Relaxed surfaces of Nb6C5 (C2/m)

Miller indices refer to the conventional cell with roughly a = 10.0 Å, b = 4.5 Å, c = 6.3 Å, beta = 108.8°. A slab's termination, or an adsorbate's site, needn't be the most stable one. Unless it was free, the lattice is the bulk crystal's, which may come from another functional.

A (010) slab (20 C and 24 Nb atoms), relaxed in RPBE:
44
Lattice="6.3329 0 0 -3.1026 9.4673 0 0 0 21.553" pbc="T T F"
C 4.761 1.625 7.282
C 1.615 4.734 7.258
C -1.531 7.843 7.282
C 1.595 1.586 7.366
C 1.636 7.881 7.366
Nb 3.166 0 7.5
Nb 0.093 3.081 7.51
Nb 3.118 3.057 7.535
Nb 0.112 6.41 7.535
Nb 3.137 6.387 7.51
Nb 0 0 7.56
C 0 0 9.639
C 0.032 3.123 9.621
C 3.192 3.158 9.635
Nb -1.551 4.734 9.603
C 0.038 6.309 9.635
C 3.198 6.344 9.621
Nb 1.601 1.574 9.687
Nb 4.781 1.616 9.705
Nb 1.615 4.734 9.702
Nb -1.55 7.851 9.705
Nb 1.629 7.893 9.687
Nb 3.167 3.117 11.848
Nb 0.063 6.35 11.848
Nb 0 0 11.851
Nb 3.166 0 11.95
C 1.583 1.61 11.932
C 4.756 1.576 11.918
Nb 0.014 3.16 11.866
C 1.615 4.734 11.914
Nb 3.216 6.308 11.866
C -1.526 7.892 11.918
C 1.647 7.857 11.932
Nb 1.522 1.653 14.043
Nb 4.83 1.676 14.018
Nb 1.615 4.734 13.993
Nb -1.6 7.791 14.018
Nb 1.708 7.814 14.043
Nb -1.551 4.734 14.053
C 0.02 3.148 14.187
C 3.21 6.32 14.187
C 0 0 14.294
C 3.187 3.109 14.271
C 0.043 6.358 14.271

A (010) slab with H added as an adsorbate (20 C, 1 H and 24 Nb atoms), relaxed in RPBE with the first 22 atoms held:
45
Lattice="6.3329 0 0 -3.1026 9.4673 0 0 0 21.553" pbc="T T F"
C 4.761 1.625 6.032
C 1.615 4.734 6.008
C -1.531 7.843 6.032
C 1.595 1.586 6.116
C 1.636 7.881 6.116
Nb 0 0 6.31
Nb 3.166 0 6.25
Nb 0.093 3.081 6.26
Nb 3.118 3.057 6.285
Nb 0.112 6.41 6.285
Nb 3.137 6.387 6.26
C 0 0 8.389
Nb 1.601 1.574 8.437
C 0.032 3.123 8.371
C 3.192 3.158 8.385
Nb -1.551 4.734 8.353
C 0.038 6.309 8.385
C 3.198 6.344 8.371
Nb 1.629 7.893 8.437
Nb 4.781 1.616 8.455
Nb 1.615 4.734 8.452
Nb -1.55 7.851 8.455
Nb 0 0 10.596
Nb 3.17 3.123 10.595
Nb 0.016 3.16 10.616
Nb 0.06 6.344 10.595
Nb 3.214 6.307 10.616
Nb 3.166 0 10.697
C 1.583 1.611 10.683
C 4.758 1.577 10.669
C 1.615 4.734 10.667
C -1.528 7.89 10.669
C 1.648 7.856 10.683
Nb 1.615 4.734 12.744
H 3.166 0 12.787
Nb 1.528 1.652 12.791
Nb 4.829 1.671 12.766
Nb -1.551 4.734 12.805
Nb -1.599 7.796 12.766
Nb 1.702 7.815 12.791
C 0.02 3.153 12.935
C 3.211 6.315 12.935
C 0 0 13.042
C 3.187 3.116 13.012
C 0.043 6.351 13.012

A (010) slab with OH added as an adsorbate (20 C, 1 H, 24 Nb and 1 O atoms), relaxed in RPBE with the first 22 atoms held:
46
Lattice="6.3329 0 0 -3.1026 9.4673 0 0 0 21.553" pbc="T T F"
C 4.761 1.625 6.032
C 1.615 4.734 6.008
C -1.531 7.843 6.032
C 1.595 1.586 6.116
C 1.636 7.881 6.116
Nb 0 0 6.31
Nb 3.166 0 6.25
Nb 0.093 3.081 6.26
Nb 3.118 3.057 6.285
Nb 0.112 6.41 6.285
Nb 3.137 6.387 6.26
C 0 0 8.389
Nb 1.601 1.574 8.437
C 0.032 3.123 8.371
C 3.192 3.158 8.385
Nb -1.551 4.734 8.353
C 0.038 6.309 8.385
C 3.198 6.344 8.371
Nb 1.629 7.893 8.437
Nb 4.781 1.616 8.455
Nb 1.615 4.734 8.452
Nb -1.55 7.851 8.455
Nb 6.331 0 10.617
Nb 3.19 3.124 10.606
Nb 0.007 3.155 10.614
Nb 3.203 6.31 10.608
Nb 0.078 6.361 10.594
Nb 3.188 0.007 10.687
C 1.584 1.61 10.673
C 4.758 1.575 10.686
C 1.614 4.732 10.663
C -1.526 7.891 10.657
C 1.644 7.864 10.697
Nb 1.613 4.755 12.738
Nb -1.608 7.755 12.739
Nb 4.782 1.601 12.826
Nb 1.517 1.679 12.769
Nb 4.775 4.696 12.791
Nb 1.658 7.877 12.846
C -0.007 3.129 12.933
C 3.184 6.332 12.929
C -2.963 9.463 12.948
C 3.173 3.121 13.03
C 0.033 6.339 13.011
O 4.022 0.011 14.274
H 4.599 0.009 15.061

A (010) slab with OH added as an adsorbate (20 C, 1 H, 24 Nb and 1 O atoms), relaxed in RPBE with the first 22 atoms held:
46
Lattice="6.3329 0 0 -3.1026 9.4673 0 0 0 21.553" pbc="T T F"
C 4.761 1.625 6.032
C 1.615 4.734 6.008
C -1.531 7.843 6.032
C 1.595 1.586 6.116
C 1.636 7.881 6.116
Nb 0 0 6.31
Nb 3.166 0 6.25
Nb 0.093 3.081 6.26
Nb 3.118 3.057 6.285
Nb 0.112 6.41 6.285
Nb 3.137 6.387 6.26
C 0 0 8.389
Nb 1.601 1.574 8.437
C 0.032 3.123 8.371
C 3.192 3.158 8.385
Nb -1.551 4.734 8.353
C 0.038 6.309 8.385
C 3.198 6.344 8.371
Nb 1.629 7.893 8.437
Nb 4.781 1.616 8.455
Nb 1.615 4.734 8.452
Nb -1.55 7.851 8.455
Nb 0.04 3.139 10.609
Nb 3.156 3.11 10.598
Nb 3.19 6.326 10.613
Nb 0.077 6.364 10.59
Nb -3.102 9.465 10.603
Nb 3.166 0.001 10.703
C 1.586 1.613 10.661
C 4.756 1.589 10.664
C 1.614 4.734 10.667
C -1.525 7.877 10.664
C 1.644 7.855 10.662
Nb 1.61 4.733 12.75
Nb 1.526 1.643 12.787
Nb 4.831 1.687 12.759
Nb -1.602 7.776 12.762
Nb 1.706 7.825 12.788
C 0.023 3.148 12.921
C 3.204 6.319 12.928
C 6.331 -0.001 13.047
C 3.169 3.094 13.041
C 0.053 6.363 13.027
Nb 4.776 4.731 13.255
O 4.756 4.705 15.202
H 4.114 4.21 15.731
